Relaxed structures: Cmcm CrB(010) on Pmn21 Te2SO7(010)

10 cells of CrB(010) on 2 of Te2SO7(010), with [10-3] along [100]; the film is strained by +0.1% and −3.8% in the plane and +1.0% along its normal. The learned potential PET-MAD placed the film on the substrate, for up to three pairs of terminations. DFT then relaxed up to 6 Å on each side of the interface, with the rest of the substrate held and the rest of the film rigid, and the same atoms of each slab alone.

The interface (60 B, 60 Cr, 84 O, 12 S and 24 Te atoms), relaxed in r2SCAN+rVV10:
240
Lattice="0 8.8242 0 -9.1958 0 0 0 0 48" pbc="T T F"
O -8.877 4.415 6.841
O -4.279 4.415 6.841
S -4.868 4.416 8.128
S -0.27 4.416 8.128
O -5.733 3.195 8.343
O -1.135 3.195 8.343
O -5.73 5.638 8.345
O -1.132 5.638 8.345
O -8.465 4.413 9.259
O -3.867 4.413 9.259
Te -6.893 2.673 10.112
Te -2.295 2.673 10.112
Te -6.9 6.148 10.119
Te -2.302 6.148 10.119
O -5.221 1.97 10.727
O -0.623 1.97 10.727
O -5.231 6.855 10.734
O -0.633 6.855 10.734
O -6.379 4.411 10.781
O -1.781 4.411 10.781
O -7.51 2.403 12.035
O -2.912 2.403 12.035
O -7.518 6.41 12.041
O -2.92 6.41 12.041
O -8.683 8.822 12.071
O -4.085 8.822 12.071
Te -4.602 1.777 12.641
Te -0.004 1.777 12.641
Te -4.606 7.047 12.646
Te -0.009 7.047 12.646
O -9.06 4.412 13.638
O -4.462 4.412 13.638
O -6.175 0 13.768
O -1.577 0 13.768
O -8.094 1.22 14.558
O -3.496 1.22 14.558
O -8.094 7.604 14.558
O -3.496 7.604 14.558
S -7.258 0 14.763
S -2.66 0 14.763
S -4.959 4.412 15.009
S -0.361 4.412 15.009
O -5.795 3.192 15.214
O -1.197 3.192 15.214
O -5.795 5.632 15.214
O -1.197 5.632 15.214
O -8.473 4.412 16.005
O -3.876 4.412 16.005
O -6.761 0 16.134
O -2.163 0 16.134
Te -6.914 2.643 17.112
Te -2.316 2.643 17.112
Te -6.914 6.181 17.112
Te -2.316 6.181 17.112
O -5.194 2.091 17.697
O -0.596 2.091 17.697
O -6.479 4.412 17.721
O -1.881 4.412 17.721
O -5.194 6.733 17.697
O -0.596 6.733 17.697
O -8.778 0 18.982
O -4.18 0 18.982
O -7.493 2.321 19.006
O -2.895 2.321 19.006
O -7.493 6.503 19.006
O -2.895 6.503 19.006
Te -4.615 1.769 19.591
Te -0.017 1.769 19.591
Te -4.615 7.055 19.591
Te -0.017 7.055 19.591
O -9.06 4.412 20.569
O -4.462 4.412 20.569
O -6.175 0 20.698
O -1.577 0 20.698
O -8.094 1.22 21.489
O -3.496 1.22 21.489
O -8.094 7.604 21.489
O -3.496 7.604 21.489
S -7.258 0 21.694
S -2.66 0 21.694
S -4.959 4.412 21.94
S -0.361 4.412 21.94
O -5.795 3.192 22.145
O -1.197 3.192 22.145
O -5.795 5.632 22.145
O -1.197 5.632 22.145
O -8.473 4.412 22.935
O -3.876 4.412 22.935
O -6.728 8.818 23.04
O -2.178 0.018 23.075
Te -2.375 2.634 23.843
Te -7.017 2.986 24.012
O -0.667 1.851 24.32
Te -2.218 6.151 24.288
O -5.327 1.977 24.708
O -1.854 4.259 24.698
Te -7.526 6.851 24.673
O -6.492 4.562 24.77
O -5.539 7.285 24.777
O -0.648 6.653 25.101
O -8.03 8.759 25.162
O -2.866 2.012 25.857
O -7.911 2.583 25.924
Te -9.148 1.181 25.961
O -3.345 6.179 25.967
Te -4.638 1.853 26.432
O -7.196 6.573 26.521
Te -5.061 6.89 26.552
O -4.577 8.822 26.846
O -1.851 8.091 27.632
O -7.215 0.791 27.659
S -2.113 8.159 29.02
S -7.059 0.789 29.074
O -2.475 0.716 29.498
O -5.979 1.734 29.506
Te -0.01 4.52 29.548
O -3.203 7.231 29.486
O -6.72 8.241 29.557
O -8.379 1.241 29.745
O -0.812 7.745 29.798
Cr -0.027 0.086 31.341
Cr -2.757 0.959 31.418
Cr -5.583 1.837 31.436
Cr -8.338 2.696 31.361
Cr -1.839 3.647 31.409
Cr -7.401 5.374 31.415
Cr -0.901 6.32 31.363
Cr -3.66 7.172 31.413
Cr -4.623 4.505 31.465
Cr -6.486 8.048 31.462
B -3.693 2.733 31.895
B -6.473 3.616 31.947
B -2.773 5.397 31.945
B -5.545 6.276 31.906
B -4.617 0.092 31.975
B -0.964 1.859 31.977
B -0.023 4.508 32.042
B -8.282 7.153 31.998
B -7.38 0.965 32.076
B -1.874 8.049 32.071
B -1.395 0.546 33.01
B -4.157 1.431 32.977
B -6.923 2.316 33.01
B -0.49 3.176 32.995
B -3.243 4.055 32.973
B -6.003 4.956 32.979
B -8.758 5.836 33.003
B -2.326 6.699 33.004
B -5.081 7.581 32.985
B -7.856 8.472 33.026
Cr -5.981 0.533 33.668
Cr -8.759 1.422 33.673
Cr -2.327 2.302 33.657
Cr -5.082 3.186 33.652
Cr -7.837 4.064 33.658
Cr -1.412 4.949 33.658
Cr -4.161 5.826 33.651
Cr -6.918 6.71 33.666
Cr -0.495 7.595 33.673
Cr -3.261 8.482 33.662
Cr -1.407 0.535 35.284
Cr -4.162 1.421 35.281
Cr -6.921 2.301 35.285
Cr -0.487 3.188 35.282
Cr -3.248 4.065 35.28
Cr -6 4.949 35.281
Cr -8.762 5.828 35.283
Cr -2.327 6.714 35.284
Cr -5.085 7.594 35.282
Cr -7.842 8.48 35.287
B -6.003 0.536 35.922
B -8.762 1.419 35.922
B -2.325 2.301 35.922
B -5.084 3.184 35.922
B -7.843 4.066 35.922
B -1.405 4.949 35.922
B -4.164 5.831 35.922
B -6.923 6.713 35.922
B -0.486 7.596 35.922
B -3.245 8.478 35.922
B -0.026 0.095 36.951
B -2.785 0.978 36.951
B -5.544 1.86 36.951
B -8.303 2.743 36.951
B -1.866 3.625 36.951
B -4.624 4.507 36.951
B -7.383 5.39 36.951
B -0.946 6.272 36.951
B -3.705 7.155 36.951
B -6.463 8.037 36.951
Cr -4.623 0.096 37.579
Cr -7.382 0.978 37.579
Cr -0.944 1.86 37.579
Cr -3.703 2.743 37.579
Cr -6.462 3.625 37.579
Cr -0.025 4.508 37.579
Cr -2.784 5.39 37.579
Cr -5.542 6.273 37.579
Cr -8.301 7.155 37.579
Cr -1.864 8.037 37.579
Cr -0.026 0.096 39.19
Cr -2.784 0.978 39.19
Cr -5.543 1.861 39.19
Cr -8.302 2.743 39.19
Cr -1.865 3.625 39.19
Cr -4.624 4.508 39.19
Cr -7.382 5.39 39.19
Cr -0.945 6.273 39.19
Cr -3.704 7.155 39.19
Cr -6.463 8.038 39.19
B -4.624 0.096 39.853
B -7.382 0.978 39.853
B -0.945 1.86 39.853
B -3.704 2.743 39.853
B -6.463 3.625 39.853
B -0.026 4.508 39.853
B -2.784 5.39 39.853
B -5.543 6.273 39.853
B -8.302 7.155 39.853
B -1.865 8.037 39.853
B -1.403 0.537 40.954
B -4.162 1.419 40.954
B -6.92 2.302 40.954
B -0.484 3.184 40.954
B -3.242 4.066 40.954
B -6.001 4.949 40.954
B -8.76 5.831 40.954
B -2.323 6.714 40.954
B -5.081 7.596 40.954
B -7.84 8.479 40.954
Cr -6.001 0.537 41.386
Cr -8.76 1.419 41.386
Cr -2.323 2.301 41.386
Cr -5.082 3.184 41.386
Cr -7.841 4.066 41.386
Cr -1.403 4.949 41.386
Cr -4.162 5.831 41.386
Cr -6.921 6.713 41.386
Cr -0.484 7.596 41.386
Cr -3.243 8.478 41.386

The strained slab of Cmcm CrB(010) alone (60 B and 60 Cr atoms), relaxed in r2SCAN+rVV10:
120
Lattice="0 8.8242 0 -9.1958 0 0 0 0 23.04" pbc="T T F"
Cr -0.164 0.139 6.574
Cr -2.923 1.022 6.574
Cr -5.681 1.904 6.574
Cr -8.44 2.787 6.574
Cr -2.003 3.669 6.574
Cr -4.762 4.551 6.574
Cr -7.52 5.434 6.574
Cr -1.083 6.316 6.574
Cr -3.842 7.199 6.574
Cr -6.601 8.081 6.574
B -4.762 0.139 6.993
B -7.52 1.022 6.993
B -1.083 1.904 6.993
B -3.842 2.787 6.994
B -6.601 3.669 6.993
B -0.164 4.551 6.994
B -2.923 5.434 6.993
B -5.681 6.316 6.993
B -8.44 7.199 6.993
B -2.003 8.081 6.993
B -1.543 0.581 8.077
B -4.302 1.463 8.077
B -7.061 2.345 8.077
B -0.624 3.228 8.077
B -3.382 4.11 8.077
B -6.141 4.993 8.077
B -8.9 5.875 8.077
B -2.463 6.758 8.077
B -5.221 7.64 8.077
B -7.98 8.523 8.077
Cr -6.141 0.581 8.755
Cr -8.9 1.463 8.755
Cr -2.463 2.345 8.755
Cr -5.221 3.228 8.755
Cr -7.98 4.11 8.755
Cr -1.543 4.993 8.755
Cr -4.302 5.875 8.755
Cr -7.061 6.758 8.755
Cr -0.624 7.64 8.755
Cr -3.382 8.522 8.755
Cr -1.543 0.581 10.367
Cr -4.302 1.463 10.367
Cr -7.061 2.345 10.367
Cr -0.624 3.228 10.367
Cr -3.382 4.11 10.367
Cr -6.141 4.993 10.367
Cr -8.9 5.875 10.367
Cr -2.463 6.758 10.367
Cr -5.221 7.64 10.367
Cr -7.98 8.522 10.367
B -6.141 0.58 11.007
B -8.9 1.463 11.007
B -2.463 2.345 11.007
B -5.222 3.228 11.007
B -7.98 4.11 11.007
B -1.543 4.992 11.007
B -4.302 5.875 11.007
B -7.061 6.757 11.007
B -0.624 7.64 11.007
B -3.382 8.522 11.007
B -0.164 0.139 12.036
B -2.923 1.022 12.036
B -5.682 1.904 12.036
B -8.44 2.786 12.036
B -2.003 3.669 12.036
B -4.762 4.551 12.036
B -7.521 5.434 12.036
B -1.084 6.316 12.036
B -3.842 7.199 12.036
B -6.601 8.081 12.036
Cr -4.761 0.14 12.664
Cr -7.519 1.022 12.664
Cr -1.082 1.904 12.664
Cr -3.841 2.787 12.664
Cr -6.6 3.669 12.664
Cr -0.163 4.552 12.664
Cr -2.921 5.434 12.664
Cr -5.68 6.316 12.664
Cr -8.439 7.199 12.664
Cr -2.002 8.081 12.664
Cr -0.163 0.14 14.275
Cr -2.922 1.022 14.275
Cr -5.681 1.905 14.275
Cr -8.44 2.787 14.275
Cr -2.002 3.669 14.275
Cr -4.761 4.552 14.275
Cr -7.52 5.434 14.275
Cr -1.083 6.317 14.275
Cr -3.842 7.199 14.275
Cr -6.6 8.082 14.275
B -4.761 0.14 14.938
B -7.52 1.022 14.938
B -1.083 1.904 14.938
B -3.842 2.787 14.938
B -6.6 3.669 14.938
B -0.163 4.552 14.938
B -2.922 5.434 14.938
B -5.681 6.316 14.938
B -8.44 7.199 14.938
B -2.002 8.081 14.938
B -1.541 0.581 16.038
B -4.3 1.463 16.038
B -7.058 2.345 16.038
B -0.621 3.228 16.038
B -3.38 4.11 16.038
B -6.139 4.993 16.038
B -8.898 5.875 16.038
B -2.46 6.758 16.038
B -5.219 7.64 16.038
B -7.978 8.522 16.038
Cr -6.139 0.581 16.471
Cr -8.898 1.463 16.471
Cr -2.461 2.345 16.471
Cr -5.22 3.228 16.471
Cr -7.978 4.11 16.471
Cr -1.541 4.993 16.471
Cr -4.3 5.875 16.471
Cr -7.059 6.757 16.471
Cr -0.622 7.64 16.471
Cr -3.381 8.522 16.471

The interface (60 B, 60 Cr, 84 O, 12 S and 24 Te atoms), relaxed in r2SCAN+rVV10:
240
Lattice="0 8.8242 0 -9.1958 0 0 0 0 50.4" pbc="T T F"
O -8.877 4.415 7.623
O -4.279 4.415 7.623
S -4.868 4.416 8.911
S -0.27 4.416 8.911
O -5.733 3.195 9.126
O -1.135 3.195 9.126
O -5.73 5.638 9.128
O -1.132 5.638 9.128
O -8.465 4.413 10.041
O -3.867 4.413 10.041
Te -6.893 2.673 10.894
Te -2.295 2.673 10.894
Te -6.9 6.148 10.902
Te -2.302 6.148 10.902
O -5.221 1.97 11.509
O -0.623 1.97 11.509
O -5.231 6.855 11.516
O -0.633 6.855 11.516
O -6.379 4.411 11.563
O -1.781 4.411 11.563
O -7.51 2.403 12.817
O -2.912 2.403 12.817
O -7.518 6.41 12.824
O -2.92 6.41 12.824
O -8.683 8.822 12.854
O -4.085 8.822 12.854
Te -4.602 1.777 13.424
Te -0.004 1.777 13.424
Te -4.606 7.047 13.429
Te -0.009 7.047 13.429
O -9.06 4.412 14.421
O -4.462 4.412 14.421
O -6.175 0 14.55
O -1.577 0 14.55
O -8.094 1.22 15.341
O -3.496 1.22 15.341
O -8.094 7.604 15.341
O -3.496 7.604 15.341
S -7.258 0 15.546
S -2.66 0 15.546
S -4.959 4.412 15.792
S -0.361 4.412 15.792
O -5.795 3.192 15.997
O -1.197 3.192 15.997
O -5.795 5.632 15.997
O -1.197 5.632 15.997
O -8.473 4.412 16.787
O -3.876 4.412 16.787
O -6.761 0 16.917
O -2.163 0 16.917
Te -6.914 2.643 17.895
Te -2.316 2.643 17.895
Te -6.914 6.181 17.895
Te -2.316 6.181 17.895
O -5.194 2.091 18.48
O -0.596 2.091 18.48
O -6.479 4.412 18.504
O -1.881 4.412 18.504
O -5.194 6.733 18.48
O -0.596 6.733 18.48
O -8.778 0 19.765
O -4.18 0 19.765
O -7.493 2.321 19.789
O -2.895 2.321 19.789
O -7.493 6.503 19.789
O -2.895 6.503 19.789
Te -4.615 1.769 20.374
Te -0.017 1.769 20.374
Te -4.615 7.055 20.374
Te -0.017 7.055 20.374
O -9.06 4.412 21.352
O -4.462 4.412 21.352
O -6.175 0 21.481
O -1.577 0 21.481
O -8.094 1.22 22.272
O -3.496 1.22 22.272
O -8.094 7.604 22.272
O -3.496 7.604 22.272
S -7.258 0 22.477
S -2.66 0 22.477
S -4.959 4.412 22.722
S -0.361 4.412 22.722
O -5.795 3.192 22.928
O -1.197 3.192 22.928
O -5.795 5.632 22.928
O -1.197 5.632 22.928
O -8.473 4.412 23.718
O -3.876 4.412 23.718
O -6.753 0 23.849
O -2.153 0 23.848
Te -6.923 2.646 24.837
Te -2.306 2.644 24.838
Te -6.926 6.179 24.831
Te -2.313 6.182 24.838
O -0.602 2.042 25.433
O -6.402 4.413 25.405
O -1.8 4.414 25.409
O -5.227 6.806 25.448
O -0.611 6.78 25.435
O -5.222 2.018 25.451
O -4.054 0.002 26.72
O -7.514 2.444 26.75
O -7.511 6.374 26.744
O -8.714 8.823 26.685
O -2.92 2.448 26.754
O -2.923 6.378 26.756
Te -4.607 1.766 27.323
Te -0.001 1.758 27.335
Te -9.192 7.061 27.333
Te -4.613 7.063 27.322
O -6.234 0.003 28.072
O -1.598 8.81 28.191
O -8.036 1.202 29.138
O -8.026 7.591 29.137
O -3.377 1.225 29.251
O -3.418 7.614 29.255
S -7.162 8.812 29.252
S -2.566 8.819 29.322
O -6.398 8.809 30.462
O -1.725 8.789 30.554
B -1.982 8.811 32.101
B -4.693 0.882 32.42
B -7.499 1.778 32.433
B -1.053 2.63 32.395
B -3.802 3.509 32.405
B -6.569 4.4 32.39
B -0.14 5.293 32.404
B -2.89 6.173 32.395
B -5.635 7.023 32.438
B -8.44 7.922 32.416
Cr -6.569 8.813 32.713
Cr -8.414 3.53 32.846
Cr -4.724 5.272 32.846
Cr -0.123 0.88 32.876
Cr -2.882 1.754 32.871
Cr -5.644 2.641 32.864
Cr -1.972 4.401 32.852
Cr -7.492 6.161 32.861
Cr -1.059 7.043 32.876
Cr -3.813 7.923 32.874
Cr -4.731 0.864 34.531
Cr -7.49 1.745 34.535
Cr -1.053 2.634 34.531
Cr -3.808 3.516 34.536
Cr -6.57 4.401 34.527
Cr -0.136 5.286 34.534
Cr -2.889 6.167 34.531
Cr -5.651 7.056 34.537
Cr -8.408 7.938 34.528
Cr -1.97 8.813 34.479
B -0.133 0.873 35.143
B -2.892 1.751 35.141
B -5.651 2.634 35.14
B -8.407 3.518 35.137
B -1.972 4.401 35.141
B -4.732 5.283 35.137
B -7.487 6.168 35.139
B -1.051 7.051 35.143
B -3.81 7.928 35.141
B -6.57 8.813 35.13
B -3.35 0.428 36.176
B -6.11 1.309 36.18
B -8.868 2.196 36.182
B -2.431 3.076 36.183
B -5.191 3.96 36.181
B -7.949 4.842 36.18
B -1.513 5.725 36.183
B -4.271 6.606 36.182
B -7.029 7.493 36.18
B -0.593 8.373 36.177
Cr -7.95 0.43 36.806
Cr -1.514 1.308 36.798
Cr -4.27 2.194 36.804
Cr -7.029 3.078 36.805
Cr -0.59 3.96 36.806
Cr -3.353 4.841 36.806
Cr -6.111 5.723 36.806
Cr -8.869 6.607 36.804
Cr -2.429 7.493 36.797
Cr -5.189 8.371 36.806
Cr -3.351 0.43 38.447
Cr -6.11 1.312 38.447
Cr -8.869 2.195 38.447
Cr -2.432 3.077 38.447
Cr -5.19 3.959 38.447
Cr -7.949 4.842 38.447
Cr -1.512 5.724 38.447
Cr -4.271 6.607 38.447
Cr -7.03 7.489 38.447
Cr -0.593 8.372 38.447
B -7.949 0.43 39.07
B -1.512 1.312 39.07
B -4.27 2.195 39.07
B -7.029 3.077 39.07
B -0.592 3.959 39.07
B -3.351 4.842 39.07
B -6.109 5.724 39.07
B -8.868 6.606 39.07
B -2.431 7.489 39.07
B -5.19 8.371 39.07
B -4.73 0.871 40.13
B -7.489 1.753 40.13
B -1.052 2.635 40.13
B -3.811 3.518 40.13
B -6.569 4.4 40.13
B -0.132 5.283 40.13
B -2.891 6.165 40.13
B -5.65 7.047 40.13
B -8.409 7.93 40.13
B -1.972 8.812 40.13
Cr -0.132 0.87 40.698
Cr -2.891 1.752 40.698
Cr -5.649 2.635 40.698
Cr -8.408 3.517 40.698
Cr -1.971 4.4 40.698
Cr -4.73 5.282 40.698
Cr -7.489 6.165 40.698
Cr -1.052 7.047 40.698
Cr -3.81 7.929 40.698
Cr -6.569 8.812 40.698
Cr -4.729 0.872 42.406
Cr -7.487 1.754 42.406
Cr -1.05 2.637 42.406
Cr -3.809 3.519 42.406
Cr -6.568 4.402 42.406
Cr -0.131 5.284 42.406
Cr -2.889 6.167 42.406
Cr -5.648 7.049 42.406
Cr -8.407 7.931 42.406
Cr -1.97 8.814 42.406
B -0.131 0.871 42.802
B -2.889 1.754 42.802
B -5.648 2.636 42.802
B -8.407 3.518 42.802
B -1.97 4.401 42.802
B -4.728 5.283 42.802
B -7.487 6.166 42.802
B -1.05 7.048 42.802
B -3.809 7.93 42.802
B -6.568 8.813 42.802

The strained slab of Cmcm CrB(010) alone (60 B and 60 Cr atoms), relaxed in r2SCAN+rVV10:
120
Lattice="0 8.8242 0 -9.1958 0 0 0 0 24" pbc="T T F"
B -4.735 0.864 6.765
B -7.494 1.746 6.765
B -1.056 2.629 6.765
B -3.815 3.511 6.765
B -6.574 4.393 6.765
B -0.137 5.276 6.765
B -2.896 6.158 6.765
B -5.654 7.041 6.765
B -8.413 7.923 6.765
B -1.976 8.806 6.765
Cr -0.137 0.864 7.218
Cr -2.896 1.746 7.218
Cr -5.654 2.629 7.218
Cr -8.413 3.511 7.218
Cr -1.976 4.394 7.218
Cr -4.735 5.276 7.218
Cr -7.494 6.158 7.218
Cr -1.056 7.041 7.218
Cr -3.815 7.923 7.218
Cr -6.574 8.806 7.218
Cr -4.735 0.863 8.899
Cr -7.494 1.746 8.899
Cr -1.056 2.628 8.899
Cr -3.815 3.511 8.899
Cr -6.574 4.393 8.899
Cr -0.137 5.276 8.899
Cr -2.896 6.158 8.899
Cr -5.654 7.04 8.899
Cr -8.413 7.923 8.899
Cr -1.976 8.805 8.899
B -0.137 0.864 9.507
B -2.896 1.746 9.507
B -5.654 2.628 9.507
B -8.413 3.511 9.507
B -1.976 4.393 9.507
B -4.735 5.276 9.507
B -7.494 6.158 9.507
B -1.056 7.04 9.507
B -3.815 7.923 9.507
B -6.574 8.805 9.507
B -3.355 0.422 10.549
B -6.114 1.305 10.549
B -8.873 2.187 10.549
B -2.436 3.07 10.549
B -5.195 3.952 10.549
B -7.953 4.834 10.549
B -1.516 5.717 10.549
B -4.275 6.599 10.549
B -7.034 7.482 10.549
B -0.597 8.364 10.549
Cr -7.953 0.422 11.173
Cr -1.516 1.305 11.173
Cr -4.275 2.187 11.173
Cr -7.034 3.07 11.173
Cr -0.597 3.952 11.173
Cr -3.355 4.835 11.173
Cr -6.114 5.717 11.173
Cr -8.873 6.599 11.173
Cr -2.436 7.482 11.173
Cr -5.195 8.364 11.173
Cr -3.356 0.422 12.815
Cr -6.114 1.305 12.815
Cr -8.873 2.187 12.815
Cr -2.436 3.07 12.815
Cr -5.195 3.952 12.815
Cr -7.953 4.834 12.815
Cr -1.516 5.717 12.815
Cr -4.275 6.599 12.815
Cr -7.034 7.482 12.815
Cr -0.597 8.364 12.815
B -7.953 0.422 13.438
B -1.516 1.304 13.438
B -4.275 2.187 13.438
B -7.033 3.069 13.438
B -0.596 3.952 13.438
B -3.355 4.834 13.438
B -6.114 5.716 13.438
B -8.873 6.599 13.438
B -2.436 7.481 13.438
B -5.194 8.364 13.438
B -4.735 0.863 14.499
B -7.493 1.745 14.499
B -1.056 2.628 14.499
B -3.815 3.51 14.499
B -6.574 4.393 14.499
B -0.137 5.275 14.499
B -2.895 6.157 14.499
B -5.654 7.04 14.499
B -8.413 7.922 14.499
B -1.976 8.805 14.499
Cr -0.136 0.863 15.066
Cr -2.895 1.745 15.066
Cr -5.654 2.627 15.066
Cr -8.412 3.51 15.066
Cr -1.975 4.392 15.066
Cr -4.734 5.275 15.066
Cr -7.493 6.157 15.066
Cr -1.056 7.039 15.066
Cr -3.815 7.922 15.066
Cr -6.573 8.804 15.066
Cr -4.733 0.865 16.774
Cr -7.492 1.747 16.774
Cr -1.055 2.629 16.774
Cr -3.813 3.512 16.774
Cr -6.572 4.394 16.774
Cr -0.135 5.277 16.774
Cr -2.894 6.159 16.774
Cr -5.653 7.041 16.774
Cr -8.411 7.924 16.774
Cr -1.974 8.806 16.774
B -0.135 0.864 17.17
B -2.894 1.746 17.17
B -5.652 2.628 17.17
B -8.411 3.511 17.17
B -1.974 4.393 17.17
B -4.733 5.276 17.17
B -7.492 6.158 17.17
B -1.054 7.04 17.17
B -3.813 7.923 17.17
B -6.572 8.805 17.17
